Relaxed structures from a DFT study of interstitial B at the coincidence interface of RuAl(110) with Si-terminated 3C-SiC(111)

They can include metastable forms and reference structures, such as a clean host or a free molecule. Learned potentials proposed many of the starting structures, and made any amorphous part.

A slab (Al78BC80Ru78Si80, net moment 11.2 μB), relaxed in r2SCAN with the first 66 atoms held:
317
Lattice="-8.9482 8.4365 0 -5.9655 -12.6547 0 0 0 33.66" pbc="T T F"
Si -3.815 -3.89 14.043
Si -0.074 -0.059 14.044
Si -10.504 2.497 14.022
Si -5.266 -9.76 14.102
Si -7.515 -7.658 14.121
Si -4.512 -6.818 14.068
Si -9.772 -5.571 14.098
Si -6.78 -4.674 14.054
Si -11.979 -3.455 14.092
Si -9.026 -2.583 14.074
Si -6.049 -1.75 14.074
Si -3.044 -0.958 14.117
Si -11.249 -0.465 14.066
Si -8.294 0.38 14.081
Si -5.274 1.254 14.079
Si -2.323 2.077 14.072
Si -7.533 3.328 14.097
Si -4.564 4.195 14.066
Si -9.776 5.386 14.07
Si -6.815 6.277 14.053
C -4.012 -8.504 14.644
C -8.513 -4.281 14.636
C -10.742 -2.168 14.622
C -6.299 4.602 14.642
C -7.003 -9.369 14.675
C -9.242 -7.257 14.709
C -3.278 -5.556 14.661
C -11.516 -5.171 14.701
C -5.529 -3.414 14.696
C -2.553 -2.675 14.686
C -7.768 -1.312 14.749
C -4.812 -0.457 14.726
C -10.011 0.809 14.672
C -7.011 1.589 14.706
C -4.04 2.533 14.726
C -9.258 3.713 14.658
C -8.579 6.693 14.696
C -6.235 -6.356 14.803
C -13.73 -3.068 14.751
C -1.851 0.372 14.762
Ru -6.372 -0.106 16.366
Ru -6.388 -4.475 16.504
Ru -9.369 -4.341 16.546
Ru -3.488 -0.151 16.487
Ru -0.463 -0.214 16.475
Ru -9.481 -8.559 16.567
Ru -6.478 -8.618 16.611
Ru -12.351 -4.352 16.628
Ru -3.326 -4.41 16.563
Ru -9.439 -0.077 16.608
Al -11.008 1.851 16.601
Al -7.975 -6.51 16.725
Al -10.937 -6.439 16.668
Al -4.968 -2.362 16.663
Al -13.923 -2.303 16.742
Al -2.024 -2.256 16.685
Al -10.909 -2.214 16.676
Al -7.884 -2.237 16.699
Ru -12.575 -0.149 16.739
Al -7.847 1.945 16.654
Al -4.851 2.02 16.721
Ru -6.439 4.141 16.685
Al -7.944 6.161 16.658
Al -7.885 -10.7 16.758
Al -4.991 -6.472 16.762
Ru -9.382 3.953 16.754
B -4.071 2.501 5.538
Si -5.344 -9.705 6.495
Si -7.561 -7.607 6.498
Si -4.591 -6.764 6.506
Si -9.782 -5.519 6.51
Si -6.807 -4.665 6.515
Si -3.832 -3.812 6.5
Si -9.024 -2.558 6.51
Si -6.062 -1.699 6.502
Si -3.092 -0.872 6.494
Si -11.295 -0.421 6.502
Si -0.133 -0.038 6.501
Si -8.296 0.399 6.496
Si -5.275 1.287 6.536
Si -2.407 2.101 6.536
Si -10.542 2.509 6.496
Si -7.565 3.347 6.489
Si -4.56 4.136 6.537
Si -9.809 5.455 6.507
Si -6.831 6.283 6.504
Si -12.041 -3.396 6.849
C -7.079 -9.312 7.104
C -4.083 -8.466 7.114
C -9.299 -7.216 7.113
C -6.316 -6.357 7.135
C -3.331 -5.514 7.105
C -11.533 -5.1 7.102
C -8.548 -4.253 7.127
C -5.564 -3.396 7.118
C -13.782 -2.981 7.09
C -2.584 -2.558 7.124
C -10.78 -2.134 7.092
C -7.796 -1.292 7.128
C -4.813 -0.432 7.11
C -1.855 0.404 7.109
C -10.033 0.814 7.116
C -7.036 1.661 7.098
C -9.294 3.765 7.115
C -6.3 4.598 7.103
C -8.554 6.717 7.122
C -4.073 2.505 7.363
Si -7.063 -9.308 9.025
Si -4.074 -8.468 9.023
Si -9.287 -7.214 9.031
Si -6.307 -6.364 9.032
Si -3.325 -5.52 9.009
Si -8.536 -4.256 9.036
Si -5.556 -3.408 9.021
Si -2.583 -2.567 9.022
Si -7.786 -1.297 9.028
Si -4.81 -0.447 9.027
Si -1.846 0.389 9.027
Si -10.033 0.813 9.018
Si -7.043 1.656 9.018
Si -9.291 3.756 9.015
Si -6.307 4.593 9.022
Si -8.555 6.705 9.03
Si -11.528 -5.103 9.064
Si -13.777 -2.983 9.056
Si -10.773 -2.139 9.06
Si -4.068 2.498 9.15
C -6.558 -11.005 9.641
C -5.804 -8.062 9.649
C -11.026 -6.793 9.641
C -5.056 -5.104 9.635
C -13.27 -4.681 9.644
C -2.077 -4.262 9.633
C -7.288 -2.992 9.647
C -4.313 -2.144 9.645
C -12.515 -1.73 9.643
C -1.337 -1.304 9.648
C -9.524 -0.883 9.635
C -6.542 -0.035 9.649
C -11.77 1.223 9.629
C -8.78 2.064 9.632
C -8.041 5.014 9.638
C -8.771 -8.885 9.697
C -8.044 -5.95 9.653
C -10.274 -3.839 9.658
C -3.561 0.789 9.698
C -5.816 2.916 9.683
Si -5.049 -5.112 11.53
Si -2.075 -4.269 11.53
Si -7.284 -2.996 11.548
Si -4.31 -2.156 11.548
Si -9.523 -0.886 11.544
Si -11.764 1.212 11.531
Si -8.776 2.057 11.537
Si -8.044 5.002 11.546
Si -6.546 -11.003 11.553
Si -8.77 -8.882 11.584
Si -5.79 -8.067 11.562
Si -11.028 -6.795 11.552
Si -8.033 -5.955 11.56
Si -13.264 -4.685 11.55
Si -10.27 -3.843 11.573
Si -12.503 -1.735 11.559
Si -1.335 -1.32 11.554
Si -6.541 -0.033 11.556
Si -3.558 0.79 11.582
Si -5.809 2.919 11.565
C -3.81 -3.849 12.143
C -11.251 -0.473 12.143
C -10.515 2.471 12.131
C -5.283 -9.77 12.173
C -7.508 -7.629 12.204
C -4.547 -6.799 12.16
C -9.774 -5.544 12.18
C -6.777 -4.695 12.157
C -12.014 -3.437 12.171
C -9.008 -2.576 12.164
C -6.039 -1.73 12.173
C -3.066 -0.905 12.208
C -0.092 -0.045 12.159
C -8.275 0.367 12.164
C -5.287 1.229 12.184
C -2.31 2.06 12.181
C -7.535 3.309 12.178
C -4.55 4.178 12.16
C -9.775 5.424 12.155
C -6.808 6.277 12.152
Ru -6.447 -10.724 18.744
Al -7.957 -8.585 18.705
Ru -12.399 -6.48 18.741
Ru -3.459 -6.507 18.741
Ru -9.441 -6.446 18.728
Al -13.895 -4.379 18.742
Al -7.914 -4.361 18.678
Al -4.936 -4.38 18.679
Ru -9.408 -2.263 18.696
Ru -6.423 -2.259 18.671
Ru -12.41 -2.237 18.727
Ru -3.474 -2.24 18.698
Al -10.872 -0.158 18.744
Al -4.962 -0.156 18.696
Al -1.944 -0.175 18.728
Al -7.914 -0.148 18.703
Ru -3.437 1.925 18.742
Ru -9.437 1.997 18.668
Ru -6.419 1.951 18.695
Al -4.901 4.067 18.748
Ru -9.422 6.145 18.677
Al -5.021 -8.596 18.825
Ru -6.464 -6.479 18.766
Al -10.94 -4.348 18.76
Al -10.988 4.076 18.791
Al -7.885 4.07 18.831
Ru -9.41 -8.594 20.84
Al -10.912 -6.478 20.849
Ru -9.415 -4.362 20.834
Ru -6.44 -4.365 20.813
Ru -3.485 -4.374 20.842
Al -13.9 -2.264 20.849
Al -10.907 -2.257 20.83
Al -7.923 -2.257 20.816
Al -4.956 -2.259 20.826
Al -1.97 -2.27 20.822
Ru -6.439 -0.153 20.814
Ru -3.459 -0.165 20.834
Ru -0.471 -0.17 20.834
Ru -9.411 -0.144 20.825
Al -4.944 1.948 20.841
Al -10.907 1.957 20.832
Al -7.936 1.96 20.814
Ru -9.432 4.062 20.849
Al -7.931 6.161 20.834
Al -7.929 -10.721 20.86
Ru -6.474 -8.599 20.869
Al -7.95 -6.473 20.853
Al -4.954 -6.49 20.856
Ru -12.411 -4.376 20.852
Ru -12.401 -0.151 20.855
Ru -6.416 4.056 20.859
Al -10.908 -4.372 22.946
Al -7.927 -4.372 22.94
Al -4.962 -4.377 22.948
Ru -9.419 -2.263 22.947
Ru -6.443 -2.264 22.948
Ru -3.461 -2.27 22.948
Al -10.907 -0.155 22.942
Al -7.928 -0.154 22.936
Al -4.952 -0.158 22.939
Al -1.968 -0.161 22.944
Al -10.921 4.059 22.945
Al -7.93 4.061 22.945
Ru -6.439 -10.707 22.965
Al -7.942 -8.596 22.972
Al -4.953 -8.593 22.952
Ru -12.406 -6.484 22.959
Ru -9.425 -6.48 22.964
Ru -6.446 -6.485 22.961
Ru -3.456 -6.484 22.958
Al -13.902 -4.378 22.953
Ru -12.403 -2.266 22.955
Ru -3.46 1.948 22.961
Ru -9.42 1.953 22.95
Ru -6.441 1.952 22.951
Al -4.938 4.063 22.957
Ru -9.427 6.166 22.951
Ru -12.404 -4.376 25.044
Ru -9.42 -4.376 25.044
Ru -6.442 -4.376 25.046
Ru -3.458 -4.377 25.041
Ru -12.405 -0.158 25.044
Ru -9.422 -0.16 25.039
Ru -6.441 -0.16 25.041
Ru -3.461 -0.161 25.043
Ru -0.478 -0.16 25.046
Ru -9.423 4.059 25.043
Ru -6.442 4.06 25.045
Al -7.934 -10.705 25.064
Ru -9.427 -8.596 25.058
Ru -6.44 -8.597 25.054
Al -10.915 -6.486 25.065
Al -7.933 -6.487 25.066
Al -4.952 -6.486 25.06
Al -13.896 -2.269 25.063
Al -10.911 -2.268 25.056
Al -7.931 -2.268 25.054
Al -4.951 -2.27 25.053
Al -1.969 -2.268 25.055
Al -7.93 1.949 25.055
Al -4.952 1.949 25.059
Al -10.912 1.951 25.057
Al -7.934 6.17 25.059
Al -7.931 -8.595 27.139
Al -4.946 -8.596 27.133
Al -13.897 -4.376 27.128
Al -10.914 -4.379 27.128
Al -7.932 -4.38 27.132
Al -4.948 -4.379 27.128
Al -10.911 -0.16 27.126
Al -7.933 -0.162 27.125
Al -4.952 -0.16 27.128
Al -1.969 -0.158 27.129
Ru -9.423 1.951 27.149
Al -10.915 4.06 27.125
Al -7.934 4.06 27.128
Al -4.954 4.057 27.136
Ru -6.439 -10.703 27.158
Ru -12.409 -6.487 27.155
Ru -9.426 -6.487 27.16
Ru -6.439 -6.485 27.159
Ru -3.455 -6.488 27.151
Ru -12.403 -2.269 27.153
Ru -9.421 -2.27 27.152
Ru -6.441 -2.27 27.151
Ru -3.461 -2.268 27.151
Ru -6.444 1.946 27.152
Ru -3.459 1.949 27.158
Ru -9.426 6.17 27.151

A slab (Al78BC80Ru78Si80, net moment 9.5 μB), relaxed in r2SCAN with the first 66 atoms held:
317
Lattice="-8.9482 8.4365 0 -5.9655 -12.6547 0 0 0 33.66" pbc="T T F"
Si -3.815 -3.89 14.043
Si -0.074 -0.059 14.044
Si -10.504 2.497 14.022
Si -5.266 -9.76 14.102
Si -7.515 -7.658 14.121
Si -4.512 -6.818 14.068
Si -9.772 -5.571 14.098
Si -6.78 -4.674 14.054
Si -11.979 -3.455 14.092
Si -9.026 -2.583 14.074
Si -6.049 -1.75 14.074
Si -3.044 -0.958 14.117
Si -11.249 -0.465 14.066
Si -8.294 0.38 14.081
Si -5.274 1.254 14.079
Si -2.323 2.077 14.072
Si -7.533 3.328 14.097
Si -4.564 4.195 14.066
Si -9.776 5.386 14.07
Si -6.815 6.277 14.053
C -4.012 -8.504 14.644
C -8.513 -4.281 14.636
C -10.742 -2.168 14.622
C -6.299 4.602 14.642
C -7.003 -9.369 14.675
C -9.242 -7.257 14.709
C -3.278 -5.556 14.661
C -11.516 -5.171 14.701
C -5.529 -3.414 14.696
C -2.553 -2.675 14.686
C -7.768 -1.312 14.749
C -4.812 -0.457 14.726
C -10.011 0.809 14.672
C -7.011 1.589 14.706
C -4.04 2.533 14.726
C -9.258 3.713 14.658
C -8.579 6.693 14.696
C -6.235 -6.356 14.803
C -13.73 -3.068 14.751
C -1.851 0.372 14.762
Ru -6.372 -0.106 16.366
Ru -6.388 -4.475 16.504
Ru -9.369 -4.341 16.546
Ru -3.488 -0.151 16.487
Ru -0.463 -0.214 16.475
Ru -9.481 -8.559 16.567
Ru -6.478 -8.618 16.611
Ru -12.351 -4.352 16.628
Ru -3.326 -4.41 16.563
Ru -9.439 -0.077 16.608
Al -11.008 1.851 16.601
Al -7.975 -6.51 16.725
Al -10.937 -6.439 16.668
Al -4.968 -2.362 16.663
Al -13.923 -2.303 16.742
Al -2.024 -2.256 16.685
Al -10.909 -2.214 16.676
Al -7.884 -2.237 16.699
Ru -12.575 -0.149 16.739
Al -7.847 1.945 16.654
Al -4.851 2.02 16.721
Ru -6.439 4.141 16.685
Al -7.944 6.161 16.658
Al -7.885 -10.7 16.758
Al -4.991 -6.472 16.762
Ru -9.382 3.953 16.754
Si -5.338 -9.701 6.504
Si -7.564 -7.611 6.519
Si -4.591 -6.765 6.51
Si -9.779 -5.51 6.52
Si -6.808 -4.667 6.521
Si -3.834 -3.812 6.505
Si -9.023 -2.555 6.514
Si -6.063 -1.706 6.511
Si -3.094 -0.866 6.515
Si -11.295 -0.419 6.507
Si -0.131 -0.042 6.513
Si -8.303 0.4 6.506
Si -5.321 1.243 6.515
Si -2.344 2.081 6.516
Si -10.543 2.509 6.501
Si -7.565 3.346 6.508
Si -4.574 4.193 6.519
Si -9.809 5.456 6.513
Si -6.838 6.286 6.514
Si -12.04 -3.395 6.851
C -7.061 -9.308 7.13
C -4.078 -8.464 7.121
C -9.297 -7.198 7.139
C -6.317 -6.359 7.139
C -3.332 -5.513 7.108
C -11.534 -5.098 7.105
C -8.546 -4.247 7.134
C -5.565 -3.402 7.125
C -13.781 -2.98 7.093
C -2.586 -2.558 7.128
C -10.78 -2.133 7.096
C -7.798 -1.291 7.132
C -4.82 -0.448 7.136
C -1.841 0.392 7.14
C -10.038 0.814 7.123
C -7.056 1.657 7.126
C -4.071 2.502 7.135
C -9.296 3.766 7.12
C -6.311 4.609 7.123
C -8.556 6.716 7.133
Si -7.054 -9.307 9.033
Si -4.072 -8.467 9.028
Si -9.287 -7.205 9.039
Si -6.307 -6.364 9.038
Si -3.326 -5.52 9.012
Si -8.535 -4.254 9.041
Si -5.557 -3.409 9.026
Si -2.583 -2.567 9.027
Si -7.787 -1.297 9.032
Si -4.814 -0.454 9.035
Si -1.84 0.384 9.039
Si -10.035 0.813 9.023
Si -7.051 1.653 9.026
Si -4.067 2.498 9.037
Si -9.293 3.757 9.021
Si -6.312 4.599 9.026
Si -8.555 6.705 9.037
Si -11.528 -5.102 9.067
Si -13.776 -2.983 9.06
Si -10.773 -2.138 9.063
C -6.555 -11.005 9.649
C -11.028 -6.79 9.648
C -5.056 -5.104 9.639
C -13.27 -4.681 9.648
C -2.078 -4.262 9.636
C -12.514 -1.73 9.646
C -9.524 -0.883 9.638
C -11.771 1.224 9.634
C -8.784 2.065 9.641
C -5.801 2.912 9.646
C -8.043 5.013 9.647
C -8.781 -8.895 9.661
C -5.801 -8.06 9.658
C -8.041 -5.947 9.662
C -10.274 -3.838 9.66
C -7.288 -2.992 9.652
C -4.313 -2.146 9.654
C -1.337 -1.307 9.659
C -6.545 -0.036 9.657
C -3.565 0.803 9.664
Si -5.049 -5.112 11.533
Si -2.075 -4.269 11.533
Si -9.524 -0.885 11.546
Si -11.764 1.212 11.535
Si -8.776 2.057 11.541
Si -5.797 2.916 11.546
Si -8.044 5.001 11.55
Si -6.544 -11.003 11.556
Si -8.778 -8.89 11.566
Si -5.79 -8.066 11.565
Si -11.029 -6.794 11.555
Si -8.032 -5.955 11.564
Si -13.264 -4.684 11.553
Si -10.27 -3.843 11.575
Si -7.284 -2.996 11.551
Si -4.31 -2.156 11.552
Si -12.502 -1.734 11.561
Si -1.335 -1.32 11.559
Si -6.543 -0.034 11.559
Si -3.561 0.801 11.565
C -3.81 -3.849 12.146
C -11.251 -0.473 12.144
C -10.515 2.471 12.134
C -5.283 -9.77 12.176
C -7.514 -7.635 12.196
C -4.548 -6.798 12.164
C -9.774 -5.544 12.182
C -6.776 -4.695 12.159
C -12.014 -3.436 12.172
C -9.008 -2.576 12.166
C -6.039 -1.73 12.176
C -3.068 -0.897 12.201
C -0.092 -0.046 12.161
C -8.276 0.367 12.167
C -5.286 1.23 12.178
C -2.311 2.06 12.175
C -7.527 3.307 12.17
C -4.55 4.177 12.154
C -9.775 5.423 12.16
C -6.809 6.278 12.155
Ru -6.448 -10.724 18.744
Al -7.958 -8.584 18.706
Ru -12.398 -6.479 18.74
Ru -3.46 -6.506 18.739
Ru -9.441 -6.445 18.728
Al -13.896 -4.379 18.742
Al -7.913 -4.36 18.678
Al -4.936 -4.38 18.679
Ru -9.408 -2.262 18.697
Ru -6.423 -2.258 18.671
Ru -12.409 -2.237 18.725
Ru -3.475 -2.239 18.698
Al -10.871 -0.157 18.745
Al -4.962 -0.155 18.697
Al -1.945 -0.175 18.729
Al -7.913 -0.148 18.704
Ru -3.438 1.926 18.741
Ru -9.436 1.998 18.668
Ru -6.419 1.952 18.694
Al -4.901 4.068 18.749
Ru -9.423 6.147 18.677
Al -5.023 -8.595 18.825
Ru -6.464 -6.478 18.766
Al -10.94 -4.347 18.76
Al -10.987 4.077 18.792
Al -7.884 4.072 18.832
Ru -9.411 -8.59 20.843
Al -10.911 -6.475 20.849
Ru -9.415 -4.359 20.834
Ru -6.44 -4.363 20.813
Ru -3.486 -4.37 20.841
Al -13.896 -2.261 20.84
Al -10.906 -2.255 20.83
Al -7.922 -2.255 20.817
Al -4.958 -2.256 20.826
Al -1.97 -2.268 20.822
Ru -6.439 -0.151 20.816
Ru -3.46 -0.163 20.837
Ru -0.473 -0.167 20.835
Ru -9.408 -0.141 20.826
Al -10.912 1.96 20.823
Al -7.931 1.963 20.815
Al -4.944 1.951 20.839
Al -7.93 6.164 20.834
Al -7.934 -10.717 20.859
Ru -6.476 -8.596 20.871
Al -7.951 -6.47 20.855
Al -4.955 -6.487 20.856
Ru -12.411 -4.374 20.852
Ru -12.401 -0.148 20.853
Ru -9.43 4.065 20.85
Ru -6.415 4.06 20.861
Ru -6.428 -10.701 22.949
Al -13.902 -4.377 22.95
Al -10.908 -4.368 22.943
Al -7.927 -4.368 22.938
Al -4.962 -4.372 22.946
Ru -9.417 -2.258 22.949
Ru -3.463 -2.265 22.948
Al -10.909 -0.154 22.94
Al -7.922 -0.149 22.945
Ru -9.433 1.956 22.934
Ru -6.434 1.955 22.948
Al -10.922 4.067 22.942
Al -7.949 -8.592 22.98
Al -4.952 -8.586 22.95
Ru -12.405 -6.48 22.958
Ru -9.425 -6.475 22.966
Ru -6.447 -6.481 22.963
Ru -3.455 -6.479 22.958
Ru -12.404 -2.262 22.954
Ru -6.443 -2.26 22.95
Al -4.952 -0.154 22.953
Al -1.973 -0.155 22.951
Ru -3.467 1.954 22.959
Al -7.924 4.063 22.951
Al -4.939 4.067 22.971
Ru -9.427 6.17 22.95
Al -7.904 -10.698 25.007
Ru -12.406 -4.372 25.037
Ru -9.42 -4.37 25.039
Ru -6.443 -4.37 25.041
Ru -3.456 -4.368 25.035
Ru -12.405 -0.151 25.038
Ru -9.428 -0.158 25.038
Ru -0.473 -0.156 25.043
Al -7.96 1.954 24.995
Ru -9.428 4.067 25.04
Ru -9.431 -8.596 25.085
Ru -6.434 -8.587 25.052
Al -10.917 -6.481 25.069
Al -7.936 -6.484 25.072
Al -4.947 -6.478 25.061
Al -13.896 -2.262 25.065
Al -10.916 -2.263 25.057
Al -7.928 -2.258 25.06
Al -4.95 -2.261 25.058
Al -1.971 -2.257 25.052
Ru -6.437 -0.147 25.07
Ru -3.464 -0.146 25.069
Al -10.913 1.956 25.059
Al -4.953 1.955 25.073
Ru -6.44 4.057 25.072
Al -7.932 6.171 25.056
Ru -6.471 -10.687 27.145
Al -4.949 -8.593 27.134
Al -13.908 -4.35 27.129
Al -10.926 -4.368 27.122
Al -7.933 -4.373 27.134
Al -4.936 -4.376 27.123
Ru -9.433 -2.276 27.149
Al -7.946 -0.203 27.141
Al -1.956 -0.176 27.142
Al -10.908 -0.15 27.127
Ru -9.39 1.948 27.135
Al -10.904 4.047 27.127
Al -7.947 4.093 27.141
Ru -9.426 6.177 27.145
Al -7.918 -8.542 27.154
Ru -12.419 -6.462 27.157
Ru -9.435 -6.463 27.163
Ru -6.428 -6.467 27.155
Ru -3.454 -6.488 27.151
Ru -12.404 -2.256 27.153
Ru -6.432 -2.283 27.155
Ru -3.45 -2.28 27.152
Al -4.945 -0.164 27.174
Ru -6.498 1.946 27.195
Ru -3.41 1.962 27.199
Al -4.963 4.073 27.182
B -4.954 1.951 28.355
